Relaxed surfaces of Zr11Ge5O32 (P-4)

Miller indices refer to the conventional cell with roughly a = 7.0 Å, c = 10.5 Å. A slab's termination, or an adsorbate's site, needn't be the most stable one. Unless it was free, the lattice is the bulk crystal's, which may come from another functional.

A (001) slab (5 Ge, 32 O and 11 Zr atoms), relaxed in PBEsol with the first 16 atoms held:
48
Lattice="7.0303 0 0 0 7.0303 0 0 0 24.767" pbc="T T F"
Ge 1.728 1.746 11.057
Zr 5.23 1.76 11.065
Zr 1.8 5.27 11.065
Ge 5.303 5.284 11.057
O 1.664 0.241 12.016
O 1.809 3.266 11.98
O 5.221 3.765 11.98
O 5.367 6.789 12.016
O 6.655 1.781 12.72
O 0.375 5.249 12.72
O 3.892 1.743 12.752
O 3.139 5.287 12.752
Zr 0 0 13.686
Zr 3.515 0 13.706
Zr 0 3.515 13.666
Zr 3.515 3.515 13.686
O 0.096 1.781 7.475
O 6.934 5.249 7.475
O 3.368 1.879 7.63
O 3.662 5.152 7.63
Zr 0 0 8.382
Ge 3.515 3.515 8.367
Zr 0 3.515 8.471
Zr 3.515 0 8.556
O 5.326 0.347 9.338
O 5.091 3.263 9.272
O 1.94 3.768 9.272
O 1.705 6.683 9.338
O 0.199 1.869 10.138
O 6.831 5.161 10.138
O 3.292 1.504 10.25
O 3.738 5.526 10.25
O 1.76 0.405 14.588
O 1.754 3.109 14.573
O 5.277 3.921 14.573
O 5.27 6.626 14.588
O 6.789 1.745 15.488
O 3.752 1.759 15.497
O 0.241 5.285 15.488
O 3.278 5.271 15.497
Zr 1.752 1.761 16.249
Zr 5.278 5.269 16.249
Ge 5.274 1.752 16.477
Ge 1.756 5.279 16.477
O 5.273 0.105 17.192
O 5.279 3.4 17.185
O 1.751 3.63 17.185
O 1.757 6.925 17.192

A (001) slab (5 Ge, 32 O and 11 Zr atoms), relaxed in PBEsol with the first 16 atoms held:
48
Lattice="7.0303 0 0 0 7.0303 0 0 0 24.753" pbc="T T F"
Zr 0 3.515 10.998
Zr 0 0 11.059
Zr 3.515 0 11.119
Ge 3.515 3.515 11.059
O 5.079 3.205 11.928
O 1.951 3.825 11.928
O 5.316 0.379 12.016
O 1.714 6.651 12.016
O 0.211 1.887 12.706
O 6.819 5.144 12.706
O 3.267 1.533 12.8
O 3.763 5.497 12.8
Ge 1.728 1.746 13.659
Zr 5.23 1.76 13.666
Zr 1.8 5.27 13.666
Ge 5.303 5.284 13.659
O 6.951 1.612 7.57
O 3.652 1.768 7.596
O 3.378 5.263 7.596
O 0.08 5.418 7.57
Ge 5.305 1.711 8.288
Ge 1.726 5.319 8.288
Zr 1.773 1.793 8.515
Zr 5.257 5.238 8.515
O 5.478 3.272 9.166
O 1.553 3.759 9.166
O 5.177 0.207 9.319
O 1.854 6.824 9.319
O 0.42 1.735 10.165
O 3.178 1.942 10.243
O 3.852 5.089 10.243
O 6.61 5.295 10.165
O 1.648 0.225 14.579
O 1.816 3.279 14.551
O 5.214 3.751 14.551
O 5.382 6.806 14.579
O 3.863 1.735 15.399
O 6.68 1.787 15.381
O 0.35 5.244 15.381
O 3.168 5.295 15.399
Zr 0 0 16.256
Zr 3.515 0 16.324
Zr 0 3.515 16.307
Zr 3.515 3.515 16.269
O 1.751 0.127 17.246
O 1.767 3.376 17.238
O 5.263 3.654 17.238
O 5.279 6.904 17.246

A (101) slab (10 Ge, 64 O and 22 Zr atoms), relaxed in PBEsol with the first 41 atoms held:
96
Lattice="7.0303 0 0 0 12.6007 0 0 0 26.0627" pbc="T T F"
O 1.951 6.168 10.809
O 5.079 5.823 11.323
O 5.249 12.007 11.323
Zr 3.515 0.4 11.54
Ge 1.746 9.872 11.518
Zr 0 0.417 11.551
Ge 1.728 3.572 11.569
Zr 5.23 3.574 11.553
Ge 3.515 6.717 11.551
Zr 0 6.767 11.585
Zr 5.27 9.838 11.583
O 0.211 4.441 11.984
O 0.241 10.703 12
O 3.266 10.593 12.101
O 3.267 4.166 12.225
O 1.664 1.937 12.283
O 1.533 8.3 12.317
O 5.367 1.668 12.683
O 5.497 8.024 12.728
O 3.205 6.566 13.334
O 3.139 0.219 13.519
O 0.375 0.224 13.568
O 5.316 4.173 13.619
O 0.379 6.507 13.58
O 5.287 10.492 13.635
O 1.714 3.75 14.249
O 1.743 10.072 14.26
Zr 3.515 4.706 14.435
Zr 1.76 7.924 14.429
Zr 1.8 1.61 14.474
Ge 5.303 1.624 14.467
Zr 0 4.756 14.468
Ge 5.284 7.878 14.485
Zr 0 11.073 14.479
Zr 3.515 11.056 14.468
O 3.763 2.456 14.769
O 3.765 8.689 14.932
O 6.819 2.336 15.115
O 6.789 8.637 15.073
O 5.221 0.01 15.213
O 5.144 6.241 15.212
O 2.797 4.039 7.6
O 2.79 10.294 7.602
O 5.34 2.028 7.706
O 5.379 8.3 7.747
O 6.974 4.505 7.83
O 6.912 10.737 7.889
O 1.729 1.335 8.101
O 1.766 7.591 8.116
Zr 3.539 2.416 8.518
Zr 7.013 2.436 8.617
Zr 1.886 5.472 8.636
O 3.979 6.262 8.582
Zr 0.047 8.696 8.611
Zr 3.562 8.68 8.559
Zr 1.813 11.766 8.578
Ge 5.563 5.424 8.684
Ge 5.487 11.671 8.726
O 3.916 12.547 8.673
O 6.788 0.143 9.275
O 6.892 6.384 9.392
O 5.051 3.93 9.483
O 4.896 10.192 9.526
O 1.764 9.864 9.748
O 1.774 3.621 9.793
O 3.871 2.088 10.555
O 6.668 2.246 10.604
O 6.629 8.55 10.561
O 1.839 12.408 10.613
O 3.797 8.269 10.7
O 1.923 5.989 15.584
O 1.682 12.313 15.657
O 6.631 4.592 16.375
O 3.838 10.81 16.388
O 3.909 4.402 16.513
O 1.883 8.497 16.515
O 6.541 10.813 16.454
O 1.903 2.228 16.591
Ge 3.545 2.717 16.901
Zr 0.148 9.063 17.252
O 5.033 1.96 17.383
Ge 1.85 5.926 17.422
O 5.327 8.129 17.392
Zr 5.361 5.906 17.456
Zr 3.632 9.208 17.516
Zr 5.088 12.149 17.479
Ge 1.589 12.192 17.485
Zr 7.003 3.092 17.608
O 0.322 6.826 17.795
O 0.084 0.495 17.931
O 3.175 0.251 17.952
O 3.363 6.69 17.98
O 1.608 4.292 18.088
O 1.572 10.466 18.107
O 5.839 4.358 18.64
O 4.809 10.516 18.602
